Relaxed surfaces of CoPt4 (I4/mmm)

Miller indices refer to the conventional cell with roughly a = 2.7 Å, c = 19.6 Å. A slab's termination, or an adsorbate's site, needn't be the most stable one. Unless it was free, the lattice is the bulk crystal's, which may come from another functional.

A (105) slab (4 Co and 16 Pt atoms, net moment 12.6 μB), relaxed in RPBE:
20
Lattice="2.7702 0 0 -1.3851 12.0299 0 0 0 21.2085" pbc="T T F"
Pt 1.385 2.398 7.216
Pt 0 9.509 7.172
Pt 1.384 12 7.159
Pt 0 4.871 7.273
Co 1.385 7.131 7.322
Co 1.385 5.622 9.419
Pt 0.001 7.893 9.37
Pt 1.385 0.884 9.521
Pt 1.386 10.431 9.466
Pt 0 3.373 9.622
Pt 0 6.334 11.587
Pt 1.385 8.823 11.688
Pt 0 11.306 11.743
Pt -0.001 1.814 11.838
Co 1.385 4.085 11.79
Co 1.385 2.576 13.887
Pt 0 4.836 13.936
Pt 0 0.198 14.036
Pt 1.385 7.309 13.992
Pt 0.001 9.736 14.049

A (105) slab with H added as an adsorbate (8 Co, 1 H and 32 Pt atoms, net moment 24.7 μB), relaxed in RPBE with the first 20 atoms held:
41
Lattice="5.5404 0 0 -1.3851 12.0299 0 0 0 21.2085" pbc="T T F"
Pt 0 9.509 5.922
Pt 2.77 9.509 5.922
Pt 1.384 12 5.909
Pt 4.154 12 5.909
Pt 1.385 2.398 5.966
Pt 4.155 2.398 5.966
Pt 0 4.871 6.023
Pt 2.77 4.871 6.023
Co 1.385 7.131 6.072
Co 4.156 7.131 6.072
Pt 0.001 7.893 8.12
Pt 2.771 7.893 8.12
Co 1.385 5.622 8.169
Co 4.155 5.622 8.169
Pt 1.386 10.431 8.216
Pt 4.156 10.431 8.216
Pt 1.385 0.884 8.271
Pt 4.155 0.884 8.271
Pt 0 3.373 8.372
Pt 2.77 3.373 8.372
Pt -0.001 6.335 10.332
Pt 2.77 6.336 10.332
Pt 1.387 8.829 10.433
Pt 4.153 8.828 10.433
Co 1.384 4.084 10.541
Co 4.155 4.085 10.539
Pt -0.001 11.309 10.494
Pt 2.769 11.325 10.519
Pt 0 1.814 10.592
Pt 2.768 1.814 10.591
Co 1.385 2.619 12.636
Co 4.155 2.598 12.631
Pt -0.003 4.848 12.684
Pt 2.77 4.852 12.684
Pt 1.384 7.305 12.739
Pt 4.153 7.304 12.739
Pt 2.798 0.192 12.835
Pt 5.512 0.189 12.835
Pt -0.001 9.707 12.787
Pt 2.769 9.727 12.797
H 1.386 0.722 13.768

A (105) slab with H added as an adsorbate (8 Co, 1 H and 32 Pt atoms, net moment 25 μB), relaxed in RPBE with the first 20 atoms held:
41
Lattice="5.5404 0 0 -1.3851 12.0299 0 0 0 21.2085" pbc="T T F"
Pt 0 9.509 5.922
Pt 2.77 9.509 5.922
Pt 1.384 12 5.909
Pt 4.154 12 5.909
Pt 1.385 2.398 5.966
Pt 4.155 2.398 5.966
Pt 0 4.871 6.023
Pt 2.77 4.871 6.023
Co 1.385 7.131 6.072
Co 4.156 7.131 6.072
Pt 0.001 7.893 8.12
Pt 2.771 7.893 8.12
Co 1.385 5.622 8.169
Co 4.155 5.622 8.169
Pt 1.386 10.431 8.216
Pt 4.156 10.431 8.216
Pt 1.385 0.884 8.271
Pt 4.155 0.884 8.271
Pt 0 3.373 8.372
Pt 2.77 3.373 8.372
Pt 0.001 6.337 10.335
Pt 2.769 6.335 10.334
Pt 4.155 8.825 10.441
Co 1.382 4.085 10.535
Co 4.158 4.085 10.534
Pt 1.385 8.837 10.457
Pt -0.003 11.307 10.505
Pt 2.771 11.307 10.505
Pt -0.001 1.81 10.583
Pt 2.769 1.819 10.585
Co 1.38 2.574 12.633
Co 4.158 2.573 12.633
Pt -0.002 4.829 12.687
Pt 2.769 4.827 12.684
Pt 1.386 7.283 12.743
Pt 4.156 7.27 12.734
Pt 0 0.247 12.82
Pt 2.77 0.226 12.783
Pt 0.029 9.71 12.839
Pt 2.746 9.71 12.838
H 4.155 10.474 13.706

A (105) slab (5 Co and 20 Pt atoms, net moment 16.9 μB), relaxed in r2SCAN:
25
Lattice="2.726 0 0 -1.363 11.9179 0 0 0 23.3578" pbc="T T F"
Pt 0.014 0.05 7.155
Pt 1.366 2.453 7.198
Pt 0.025 9.497 7.188
Pt -0.006 4.902 7.254
Co 1.372 7.143 7.322
Co 1.358 5.631 9.402
Pt 0.001 7.9 9.374
Pt 1.377 10.417 9.438
Pt 1.368 0.954 9.482
Pt -0.002 3.4 9.563
Pt -0.004 6.351 11.56
Co 1.363 4.124 11.679
Pt 1.355 8.85 11.663
Pt 0.008 11.315 11.694
Pt 0.004 1.896 11.797
Pt 0.002 4.847 13.795
Pt 1.358 7.293 13.875
Pt -0.014 9.748 13.92
Pt -0.001 0.347 13.984
Co 1.368 2.616 13.956
Co 1.354 1.104 16.036
Pt 0.006 3.345 16.103
Pt 1.36 5.794 16.16
Pt -0.014 8.197 16.203
Pt 1.338 10.668 16.169

A (102) slab (8 Co and 32 Pt atoms, net moment 25.9 μB), relaxed in r2SCAN:
40
Lattice="2.726 0 0 0 20.3 0 0 0 24.3706" pbc="T T F"
Pt 0 7.646 7.446
Pt 0 10.336 7.4
Pt 1.363 12.637 7.501
Co 0 19.321 7.807
Pt 1.363 5.358 8.001
Pt 1.363 17.207 8.252
Pt 0 3.081 8.578
Pt 0 14.827 8.748
Pt 1.363 0.699 9.135
Co 1.363 9.092 9.202
Pt 0 6.974 10.035
Pt 1.363 12.684 10.011
Co 0 18.713 10.06
Pt 1.363 4.61 10.65
Pt 1.363 16.601 10.849
Pt 0 10.448 10.889
Pt 0 2.249 11.149
Pt 0 14.343 11.698
Co 1.363 8.376 11.76
Pt 1.363 20.151 11.776
Pt 0 6.272 12.595
Co 0 18.047 12.611
Pt 1.363 12.08 12.672
Pt 1.363 3.874 13.221
Pt 0 9.822 13.521
Pt 1.363 15.975 13.482
Pt 0 1.513 13.721
Co 1.363 7.71 14.311
Pt 1.363 19.449 14.336
Pt 0 13.739 14.36
Pt 0 5.424 15.236
Co 0 17.331 15.169
Pt 1.363 11.596 15.623
Pt 1.363 3.042 15.793
Pt 0 9.217 16.119
Pt 0 0.765 16.37
Co 1.363 7.102 16.563
Pt 0 13.786 16.869
Pt 1.363 18.777 16.925
Pt 1.363 16.088 16.97

A (001) slab (2 Co and 8 Pt atoms, net moment 6.7 μB), relaxed in r2SCAN with the first 4 atoms held:
10
Lattice="2.726 0 0 0 2.726 0 0 0 31.697" pbc="T T F"
Co 1.363 1.363 13.023
Pt 0 0 14.81
Pt 1.363 1.363 16.887
Pt 0 0 18.935
Pt 0 0 7.158
Pt 1.363 1.363 9.147
Pt 0 0 11.224
Pt 1.363 1.363 21.009
Co 0 0 22.844
Pt 1.363 1.363 24.577

A (110) slab (6 Co and 24 Pt atoms, net moment 20.1 μB), relaxed in r2SCAN:
30
Lattice="3.8552 0 0 -1.9276 9.7771 0 0 0 23.858" pbc="T T F"
Pt 0 3.892 7.105
Pt 1.928 5.885 7.105
Co 0 0 7.235
Pt 1.928 1.836 7.166
Pt 0 7.941 7.166
Co 1.928 0 9.039
Pt 1.928 3.868 9.01
Pt 0 5.909 9.01
Pt 0 1.783 9.054
Pt 1.928 7.994 9.054
Pt 0 3.881 10.948
Pt 1.928 5.896 10.948
Co 0 0 11.015
Pt 1.928 1.807 10.964
Pt 0 7.97 10.964
Co 1.928 0 12.843
Pt 0 1.807 12.894
Pt 1.928 3.881 12.91
Pt 0 5.896 12.91
Pt 1.928 7.97 12.894
Co 0 0 14.82
Pt 1.928 1.783 14.804
Pt 0 3.868 14.848
Pt 1.928 5.909 14.848
Pt 0 7.994 14.804
Co 1.928 0 16.623
Pt 0 1.836 16.692
Pt 1.928 7.941 16.692
Pt 1.928 3.892 16.753
Pt 0 5.885 16.753

A (104) slab (9 Co and 36 Pt atoms, net moment 29.6 μB), relaxed in r2SCAN with the first 17 atoms held:
45
Lattice="2.726 0 0 0 22.389 0 0 0 24.614" pbc="T T F"
Pt 0 11.428 10.361
Co 1.363 9.203 10.681
Pt 0 6.978 11.001
Pt 1.363 4.5 11.18
Pt 0 2.047 11.373
Pt 1.363 21.958 11.552
Co 0 19.734 11.872
Pt 1.363 17.509 12.192
Pt 0 15.031 12.371
Pt 1.363 12.578 12.563
Pt 0 10.1 12.742
Co 1.363 7.875 13.062
Pt 0 5.65 13.382
Pt 1.363 3.172 13.561
Pt 0 0.72 13.754
Pt 1.363 20.631 13.933
Co 0 18.406 14.253
Pt 1.363 19.95 7.422
Co 0 22.09 7.437
Pt 0 17.559 7.569
Pt 1.363 15.188 7.754
Pt 0 12.772 8.021
Co 1.363 10.467 8.427
Pt 0 8.248 8.598
Pt 1.363 5.819 8.766
Pt 0 3.444 8.961
Pt 1.363 1.011 9.116
Co 0 21.008 9.524
Pt 1.363 18.786 9.859
Pt 0 16.34 9.991
Pt 1.363 13.912 10.196
Pt 1.363 16.186 14.537
Pt 0 13.692 14.737
Pt 1.363 11.259 14.928
Pt 0 8.791 15.064
Co 1.363 6.547 15.54
Pt 0 4.262 15.72
Pt 1.363 1.83 15.985
Pt 0 21.835 16.165
Pt 1.363 19.387 16.329
Co 0 17.163 16.478
Pt 1.363 14.87 16.891
Pt 0 12.456 17.186
Pt 1.363 10.132 17.38
Pt 0 7.756 17.464

A (104) slab (9 Co and 36 Pt atoms, net moment 30.3 μB), relaxed in r2SCAN:
45
Lattice="2.726 0 0 0 22.389 0 0 0 24.7411" pbc="T T F"
Pt 0 3.179 7.186
Pt 1.363 0.762 7.337
Co 0 20.907 7.744
Pt 1.363 18.683 7.873
Pt 0 16.275 8.077
Pt 1.363 13.906 8.334
Pt 0 11.474 8.623
Pt 1.363 4.655 9.037
Co 1.363 9.231 8.996
Pt 0 7.052 9.083
Pt 0 2.018 9.499
Pt 1.363 21.872 9.69
Co 0 19.645 9.934
Pt 1.363 17.458 10.338
Pt 0 15.038 10.541
Pt 1.363 12.6 10.766
Pt 0 10.102 10.984
Co 1.363 7.852 11.216
Pt 0 5.616 11.416
Pt 1.363 3.174 11.569
Pt 0 0.716 11.832
Pt 1.363 20.595 12.018
Co 0 18.406 12.371
Pt 1.363 16.217 12.723
Pt 0 13.707 12.909
Pt 1.363 11.249 13.172
Pt 0 8.807 13.325
Co 1.363 6.571 13.525
Pt 0 4.321 13.757
Pt 1.363 1.823 13.975
Pt 0 21.774 14.2
Pt 1.363 19.354 14.403
Co 0 17.167 14.807
Pt 1.363 14.94 15.051
Pt 0 12.405 15.242
Co 1.363 5.192 15.745
Pt 0 7.371 15.658
Pt 1.363 9.768 15.704
Pt 0 2.949 16.118
Pt 1.363 0.517 16.407
Pt 0 20.537 16.664
Pt 1.363 18.128 16.868
Co 0 15.905 16.997
Pt 1.363 13.661 17.404
Pt 0 11.244 17.555

A (107) slab (6 Co and 24 Pt atoms, net moment 19.8 μB), relaxed in r2SCAN with the first 12 atoms held:
30
Lattice="2.726 0 0 -1.363 13.6611 0 0 0 25.4508" pbc="T T F"
Pt 0 10.18 10.537
Pt 1.363 12.619 11.012
Pt 1.363 1.376 11.467
Pt 0 3.814 11.942
Co 1.363 6.045 12.215
Pt 0 8.276 12.488
Pt 1.363 10.715 12.963
Pt 0 13.133 13.418
Pt 0 1.91 13.893
Co 1.363 4.141 14.166
Pt 0 6.372 14.439
Pt 1.363 8.811 14.914
Pt 0.005 3 7.224
Pt 1.359 5.296 7.549
Pt -0.007 7.628 8.002
Co 1.372 9.807 8.397
Pt 0.022 12.102 8.632
Pt 0.016 0.837 8.869
Pt 1.368 3.215 9.555
Pt -0.003 5.691 10.012
Co 1.357 7.932 10.236
Pt -0.006 11.205 15.34
Pt 0.004 0.022 15.81
Co 1.364 2.363 16.06
Pt 0.001 4.588 16.488
Pt 1.357 6.965 16.912
Pt -0.01 9.285 17.37
Pt 1.349 11.692 17.699
Co 1.358 0.288 17.978
Pt -0.007 2.425 18.226

A (103) slab (10 Co and 40 Pt atoms, net moment 32.9 μB), relaxed in r2SCAN:
50
Lattice="2.726 0 0 0 21.1954 0 0 0 26.7948" pbc="T T F"
Co 0 20.903 7.433
Pt 1.363 18.782 7.698
Pt 0 8.178 7.783
Pt 1.363 5.84 8.125
Pt 0 16.44 8.119
Pt 0 3.56 8.531
Pt 1.363 14.116 8.557
Pt 1.363 1.179 8.957
Pt 0 11.752 9.091
Co 1.363 9.503 9.586
Co 0 20.064 9.645
Pt 0 7.329 10.279
Pt 1.363 17.915 10.272
Pt 1.363 4.88 10.685
Pt 0 15.502 10.663
Pt 0 2.478 11.086
Pt 1.363 13.104 11.123
Pt 1.363 0.047 11.54
Pt 0 10.635 11.547
Co 1.363 8.471 12.179
Co 0 19.064 12.184
Pt 0 6.29 12.725
Pt 1.363 16.885 12.735
Pt 1.363 3.86 13.188
Pt 0 14.46 13.164
Pt 0 1.478 13.607
Pt 1.363 12.074 13.631
Pt 0 9.649 14.06
Pt 1.363 20.244 14.07
Co 1.363 7.47 14.61
Co 0 18.063 14.615
Pt 1.363 15.899 15.248
Pt 0 5.291 15.255
Pt 1.363 2.861 15.709
Pt 0 13.43 15.672
Pt 0 0.459 16.11
Pt 1.363 11.032 16.132
Pt 0 8.619 16.523
Pt 1.363 19.205 16.516
Co 1.363 6.47 17.149
Co 0 17.031 17.209
Pt 1.363 14.782 17.703
Pt 0 4.16 17.838
Pt 0 12.418 18.238
Pt 1.363 1.778 18.264
Pt 1.363 10.094 18.676
Pt 0 20.694 18.67
Pt 1.363 18.356 19.012
Pt 0 7.752 19.097
Co 1.363 5.631 19.361

A (103) slab (5 Co and 20 Pt atoms, net moment 16.3 μB), relaxed in r2SCAN with the first 9 atoms held:
25
Lattice="2.726 0 0 -1.363 10.5977 0 0 0 26.2269" pbc="T T F"
Pt 0 2.513 11.116
Pt 1.363 0.071 11.572
Co 1.363 8.494 12.14
Pt 0 6.319 12.708
Pt 1.363 3.877 13.164
Pt 0 1.461 13.631
Pt 0 9.617 14.087
Co 1.363 7.442 14.655
Pt 0 5.267 15.223
Co 1.363 10.376 7.447
Pt 0 8.257 7.692
Pt 1.363 5.914 8.112
Pt 0 3.601 8.55
Pt 1.363 1.227 8.988
Co 1.363 9.507 9.654
Pt 0 7.339 10.247
Pt 1.363 4.915 10.661
Pt 1.363 2.816 15.667
Pt 0 0.426 16.127
Pt 0 8.597 16.533
Co 1.363 6.424 17.19
Pt 0 4.177 17.696
Pt 1.363 1.819 18.25
Pt 1.363 10.128 18.691
Pt 0 7.77 19.015

A (107) slab (6 Co and 24 Pt atoms, net moment 19.7 μB), relaxed in r2SCAN:
30
Lattice="2.726 0 0 -1.363 13.6611 0 0 0 25.471" pbc="T T F"
Pt 0.005 11.395 7.207
Pt 0 0.084 7.615
Co 1.371 2.229 7.973
Pt 0.01 4.506 8.225
Pt 1.371 6.911 8.54
Pt 0.002 9.257 8.805
Pt 1.362 11.684 9.574
Co 1.352 0.283 9.861
Pt -0.005 2.547 10.141
Pt 1.368 5.034 10.586
Pt 0.001 7.476 10.942
Pt 1.361 9.838 11.481
Co 0.001 12.077 11.772
Pt -0.004 0.652 12.072
Pt 1.357 3.091 12.537
Pt 0.006 5.525 12.934
Pt 1.367 7.965 13.399
Co -0.001 10.201 13.699
Pt 1.365 12.44 13.99
Pt 1.362 1.141 14.529
Pt -0.005 3.582 14.885
Pt 1.368 6.07 15.33
Co 0.011 8.334 15.61
Pt 1.364 10.594 15.897
Pt -0.002 13.02 16.666
Pt -0.008 1.706 16.931
Pt 1.353 4.11 17.246
Co -0.008 6.387 17.498
Pt 1.363 8.532 17.856
Pt -0.005 10.882 18.264

A (3 1 10) slab (13 Co and 52 Pt atoms, net moment 42 μB), relaxed in r2SCAN:
65
Lattice="8.6205 0 0 0 10.685 0 0 0 23.8213" pbc="T T F"
Pt 8.562 0.15 7.29
Pt 5.142 6.454 7.297
Pt 6.848 8.622 7.266
Co 1.684 2.211 7.43
Pt 3.403 4.236 7.351
Pt 4.303 8.972 7.926
Pt 6.029 0.504 7.978
Pt 0.836 4.528 8.034
Pt 2.583 6.749 7.96
Co 7.814 2.52 8.14
Pt 1.745 9.24 8.547
Pt 3.458 0.803 8.619
Pt 0.026 7.077 8.598
Co 5.213 2.851 8.727
Pt 6.904 4.847 8.709
Co 2.566 3.183 9.545
Pt 0.896 1.116 9.556
Pt 6.071 7.358 9.595
Pt 7.799 9.559 9.566
Pt 4.356 5.131 9.659
Pt 6.89 1.522 10.306
Pt 3.445 7.74 10.349
Pt 5.167 9.951 10.327
Co 8.61 3.526 10.359
Pt 1.732 5.522 10.441
Pt 4.296 1.875 11.016
Co 6.06 3.851 11.134
Pt 0.881 8.07 11.118
Pt 2.592 10.272 11.101
Pt 7.765 5.832 11.181
Pt 1.721 2.196 11.841
Co 3.448 4.173 11.911
Pt 6.905 8.418 11.907
Pt 8.612 10.613 11.914
Pt 5.175 6.15 11.98
Pt 7.752 2.514 12.64
Pt 6.016 0.276 12.703
Co 0.837 4.495 12.688
Pt 4.305 8.759 12.72
Pt 2.6 6.471 12.805
Pt 5.164 2.824 13.38
Pt 3.451 0.606 13.472
Co 6.907 4.82 13.462
Pt 0.007 6.824 13.515
Pt 1.73 9.08 13.494
Pt 0.825 0.988 14.227
Pt 2.54 3.215 14.162
Co 4.331 5.163 14.277
Pt 6 7.23 14.265
Pt 7.718 9.472 14.255
Pt 8.613 3.499 15.112
Co 1.683 5.495 15.094
Pt 6.871 1.269 15.223
Pt 3.439 7.543 15.203
Pt 5.152 9.791 15.274
Co 7.703 5.826 15.681
Pt 6.06 3.818 15.787
Pt 0.867 7.842 15.843
Pt 4.313 1.597 15.861
Pt 2.593 10.059 15.896
Co 5.212 6.135 16.392
Pt 1.754 1.892 16.525
Pt 3.494 4.11 16.471
Pt 6.955 8.196 16.531
Pt 0.048 10.409 16.555

A (001) slab (2 Co and 8 Pt atoms, net moment 6.5 μB), relaxed in r2SCAN:
10
Lattice="2.726 0 0 0 2.726 0 0 0 31.7259" pbc="T T F"
Pt 0 0 7.168
Pt 1.363 1.363 9.205
Co 0 0 10.981
Pt 1.363 1.363 12.77
Pt 0 0 14.843
Pt 1.363 1.363 16.883
Pt 0 0 18.956
Co 1.363 1.363 20.744
Pt 0 0 22.52
Pt 1.363 1.363 24.558
